Relaxed structures: Fm-3m Na2O(111) on R-3m MgCN2(01-12)

5 cells of Na2O(111) on 4 of MgCN2(01-12), with [1-21] along [2-1-10]; the film is strained by +4.9% and −3.0% in the plane and −0.4% along its normal. The learned potential PET-MAD placed the film on the substrate, for up to three pairs of terminations. DFT then relaxed up to 6 Å on each side of the interface, with the rest of the substrate held and the rest of the film rigid, and the same atoms of each slab alone.

The interface (28 C, 28 Mg, 56 N, 60 Na and 30 O atoms), relaxed in r2SCAN+rVV10:
202
Lattice="-6.4857 0 0 -3.2429 -10.1284 0 0 0 50.4" pbc="T T F"
N -8.109 -7.65 7.156
N -4.866 -7.65 7.156
N -4.866 -2.586 7.156
N -1.623 -2.586 7.156
C -8.107 -8.814 7.482
C -4.864 -8.814 7.482
C -4.864 -3.75 7.482
C -1.621 -3.75 7.482
Mg -6.487 -6.347 7.595
Mg -3.244 -6.347 7.595
Mg -6.487 -1.283 7.595
Mg -3.244 -1.283 7.595
N -8.108 -9.995 7.849
N -4.865 -9.995 7.849
N -4.865 -4.931 7.849
N -1.622 -4.931 7.849
N -6.487 -6.572 9.727
N -3.244 -6.572 9.727
N -6.487 -1.508 9.727
N -3.244 -1.508 9.727
C -6.487 -7.718 10.141
C -3.244 -7.718 10.141
Mg -8.108 -5.183 10.09
Mg -4.866 -5.183 10.09
C -6.487 -2.654 10.141
C -3.244 -2.654 10.141
Mg -4.866 -0.119 10.09
Mg -1.623 -0.119 10.09
N -6.486 -8.866 10.553
N -3.243 -8.866 10.553
N -6.486 -3.801 10.553
N -3.243 -3.801 10.553
N -8.107 -5.547 12.272
N -4.864 -5.547 12.272
N -4.864 -0.482 12.272
N -1.621 -0.482 12.272
Mg -6.486 -9.217 12.725
Mg -3.243 -9.217 12.725
C -8.107 -6.685 12.725
C -4.864 -6.685 12.725
Mg -6.486 -4.153 12.725
Mg -3.243 -4.153 12.725
C -4.864 -1.621 12.725
C -1.621 -1.621 12.725
N -8.107 -7.824 13.179
N -4.864 -7.824 13.179
N -4.864 -2.76 13.179
N -1.621 -2.76 13.179
N -6.486 -9.572 14.882
N -3.243 -9.572 14.882
N -6.486 -4.508 14.882
N -3.243 -4.508 14.882
Mg -8.107 -8.179 15.335
Mg -4.864 -8.179 15.335
C -6.486 -5.647 15.335
C -3.243 -5.647 15.335
Mg -4.864 -3.115 15.335
Mg -1.621 -3.115 15.335
C -6.486 -0.583 15.335
C -3.243 -0.583 15.335
N -6.486 -6.786 15.788
N -3.243 -6.786 15.788
N -6.486 -1.721 15.788
N -3.243 -1.721 15.788
N -8.107 -8.534 17.491
N -4.864 -8.534 17.491
N -4.864 -3.47 17.491
N -1.621 -3.47 17.491
C -8.107 -9.673 17.944
C -4.864 -9.673 17.944
Mg -6.486 -7.141 17.944
Mg -3.243 -7.141 17.944
C -4.864 -4.609 17.944
C -1.621 -4.609 17.944
Mg -6.486 -2.077 17.944
Mg -3.243 -2.077 17.944
N -8.107 -5.747 18.397
N -4.864 -5.747 18.397
N -4.864 -0.683 18.397
N -1.621 -0.683 18.397
N -6.48 -7.46 20.122
N -3.229 -7.448 20.143
N -6.498 -2.402 20.141
N -3.257 -2.377 20.163
C -6.501 -8.611 20.523
C -3.242 -8.617 20.539
Mg -8.111 -6.104 20.548
Mg -4.838 -6.091 20.538
C -6.494 -3.559 20.526
C -3.234 -3.536 20.545
Mg -4.916 -0.995 20.603
Mg -1.604 -0.981 20.591
N -6.52 -9.763 20.926
N -3.255 -9.765 20.921
N -6.489 -4.717 20.916
N -3.214 -4.697 20.929
N -4.857 -6.31 22.769
N -4.882 -1.245 22.944
N -1.665 -1.247 22.868
Mg -6.512 -9.966 22.989
N -8.067 -6.345 22.951
Mg -6.46 -4.889 23.008
Mg -3.226 -4.95 23.024
C -4.892 -7.495 23.111
C -1.657 -2.447 23.138
C -4.845 -2.438 23.235
C -8.093 -7.536 23.301
N -4.928 -8.648 23.478
N -4.829 -3.63 23.504
N -1.622 -3.621 23.463
N -8.11 -8.693 23.658
Mg -3.334 -10.063 23.848
Na -1.378 -2.278 25.648
Na -4.591 -7.862 25.724
Na -7.625 -9.975 25.824
Na -7.761 -6.009 25.776
O -0.199 -0.116 25.841
Na -4.529 -3.949 25.857
O -3.412 -5.996 26.638
O -6.667 -4.049 26.699
O -3.4 -1.927 26.686
O -6.609 -8.044 26.753
Na -5.635 -1.951 27.245
Na -5.436 -10.115 27.256
Na -8.79 -7.932 27.375
Na -5.608 -6.004 27.461
Na -2.357 -4.004 27.458
Na -6.573 -8.08 29.003
Na -3.371 -5.998 29.002
Na -6.596 -3.958 28.996
Na -3.384 -1.921 28.957
Na -3.328 -10.06 29.154
O -5.483 -10.064 29.775
O -8.781 -8.062 29.761
O -5.517 -6.001 29.825
O -2.291 -3.984 29.811
O -5.547 -1.911 29.765
Na -7.647 -10.062 30.583
Na -4.461 -8.001 30.586
Na -7.691 -6.004 30.561
Na -4.457 -3.967 30.572
Na -1.239 -1.981 30.573
Na -5.471 -10.055 32.152
Na -8.714 -8.029 32.152
Na -5.471 -6.003 32.152
Na -2.228 -3.978 32.152
Na -5.471 -1.952 32.152
O -7.645 -10.054 32.94
O -4.402 -8.028 32.94
O -7.645 -6.003 32.94
O -4.402 -3.977 32.94
O -1.159 -1.951 32.94
Na -3.334 -10.054 33.725
Na -6.577 -8.028 33.725
Na -3.334 -6.002 33.725
Na -6.577 -3.977 33.725
Na -3.334 -1.951 33.725
Na -7.633 -10.055 35.292
Na -4.39 -8.029 35.292
Na -7.633 -6.003 35.292
Na -4.39 -3.978 35.292
Na -1.148 -1.952 35.292
O -3.321 -10.054 36.081
O -6.564 -8.028 36.081
O -3.321 -6.003 36.081
O -6.564 -3.977 36.081
O -3.321 -1.951 36.081
Na -5.496 -10.054 36.865
Na -8.739 -8.028 36.865
Na -5.496 -6.002 36.865
Na -2.253 -3.977 36.865
Na -5.496 -1.951 36.865
Na -3.309 -10.055 38.433
Na -6.552 -8.029 38.433
Na -3.309 -6.003 38.433
Na -6.552 -3.978 38.433
Na -3.309 -1.952 38.433
O -5.47 -10.056 39.218
O -8.713 -8.03 39.218
O -5.47 -6.004 39.218
O -2.227 -3.978 39.218
O -5.47 -1.953 39.218
Na -7.643 -10.057 39.995
Na -4.4 -8.031 39.995
Na -7.643 -6.005 39.995
Na -4.4 -3.98 39.995
Na -1.158 -1.954 39.995
Na -5.415 -10.057 41.561
Na -8.658 -8.032 41.561
Na -5.415 -6.006 41.561
Na -2.172 -3.98 41.561
Na -5.415 -1.955 41.561
O -7.587 -10.057 42.364
O -4.345 -8.031 42.364
O -7.587 -6.006 42.364
O -4.345 -3.98 42.364
O -1.102 -1.954 42.364
Na -3.248 -10.061 43.182
Na -6.491 -8.035 43.182
Na -3.248 -6.009 43.182
Na -6.491 -3.984 43.182
Na -3.248 -1.958 43.182

The strained slab of Fm-3m Na2O(111) alone (60 Na and 30 O atoms), relaxed in r2SCAN+rVV10:
90
Lattice="-6.4857 0 0 -3.2429 -10.1284 0 0 0 30.72" pbc="T T F"
Na -7.881 -9.931 6.681
Na -4.638 -7.908 6.681
Na -7.882 -5.881 6.68
Na -4.638 -3.855 6.681
Na -1.396 -1.831 6.68
O -3.542 -9.932 7.492
O -6.785 -7.907 7.492
O -3.542 -5.881 7.492
O -6.785 -3.856 7.492
O -3.542 -1.83 7.492
Na -5.715 -9.934 8.28
Na -8.957 -7.906 8.281
Na -5.715 -5.882 8.279
Na -2.472 -3.856 8.281
Na -5.715 -1.829 8.28
Na -3.49 -9.933 9.852
Na -6.732 -7.907 9.852
Na -3.49 -5.881 9.852
Na -6.732 -3.856 9.851
Na -3.49 -1.83 9.852
O -5.66 -9.933 10.644
O -8.902 -7.907 10.644
O -5.66 -5.881 10.644
O -2.417 -3.856 10.644
O -5.66 -1.83 10.644
Na -7.831 -9.933 11.431
Na -4.588 -7.907 11.432
Na -7.831 -5.881 11.431
Na -4.588 -3.856 11.431
Na -1.345 -1.83 11.432
Na -5.606 -9.933 13.001
Na -8.848 -7.907 13.001
Na -5.606 -5.882 13.001
Na -2.363 -3.856 13.001
Na -5.606 -1.83 13.001
O -7.779 -9.933 13.79
O -4.536 -7.907 13.79
O -7.779 -5.881 13.79
O -4.536 -3.856 13.79
O -1.293 -1.83 13.79
Na -3.468 -9.932 14.574
Na -6.711 -7.907 14.574
Na -3.468 -5.881 14.574
Na -6.711 -3.855 14.574
Na -3.468 -1.83 14.574
Na -7.768 -9.933 16.142
Na -4.525 -7.907 16.142
Na -7.768 -5.882 16.142
Na -4.525 -3.856 16.142
Na -1.282 -1.83 16.142
O -3.455 -9.933 16.93
O -6.698 -7.907 16.93
O -3.455 -5.881 16.93
O -6.698 -3.856 16.93
O -3.455 -1.83 16.93
Na -5.63 -9.932 17.715
Na -8.873 -7.907 17.715
Na -5.63 -5.881 17.715
Na -2.387 -3.855 17.715
Na -5.63 -1.83 17.715
Na -3.444 -9.933 19.282
Na -6.687 -7.907 19.282
Na -3.444 -5.882 19.282
Na -6.687 -3.856 19.282
Na -3.444 -1.83 19.282
O -5.604 -9.934 20.067
O -8.847 -7.909 20.067
O -5.604 -5.883 20.067
O -2.361 -3.857 20.067
O -5.604 -1.831 20.067
Na -7.777 -9.935 20.844
Na -4.535 -7.91 20.844
Na -7.777 -5.884 20.844
Na -4.535 -3.858 20.844
Na -1.292 -1.833 20.844
Na -5.549 -9.936 22.411
Na -8.792 -7.91 22.411
Na -5.549 -5.885 22.411
Na -2.306 -3.859 22.411
Na -5.549 -1.833 22.411
O -7.721 -9.935 23.213
O -4.479 -7.91 23.213
O -7.721 -5.884 23.213
O -4.479 -3.858 23.213
O -1.236 -1.833 23.213
Na -3.382 -9.939 24.031
Na -6.625 -7.914 24.031
Na -3.382 -5.888 24.031
Na -6.625 -3.862 24.031
Na -3.382 -1.837 24.031
